Relaxed surfaces of Bi3GaO6 (Cmc21)

Miller indices refer to the conventional cell with roughly a = 9.5 Å, b = 11.8 Å, c = 5.5 Å. A slab's termination, or an adsorbate's site, needn't be the most stable one. Unless it was free, the lattice is the bulk crystal's, which may come from another functional.

A (110) slab with H2O added as an adsorbate (Bi6Ga2H2O13), relaxed in r2SCAN with the first 10 atoms held:
23
Lattice="5.4478 0 0 0 7.6062 0 0 0 20.9857" pbc="T T F"
O 1.953 3.123 6.323
Bi 2.549 0.794 6.438
O 1.815 6.41 6.617
Ga 2.588 4.749 7.012
O 4.371 5.008 7.352
Bi 0.092 2.92 7.824
O 4.051 0.58 7.886
O 1.327 1.198 8.382
Bi 0.018 6.675 8.497
O 1.684 4.326 8.606
O 4.376 3.071 9.854
Bi 2.792 0.953 10.297
O 4.214 6.414 10.397
Bi 2.812 4.529 10.634
O 1.489 6.898 10.989
O 1.659 2.582 11.327
Ga 5.289 2.757 11.51
O 4.502 1.141 11.942
Bi 5.292 6.684 12.229
O 4.67 4.312 12.269
H 3.254 4.509 13.304
O 2.347 4.875 13.455
H 1.795 4.112 13.652
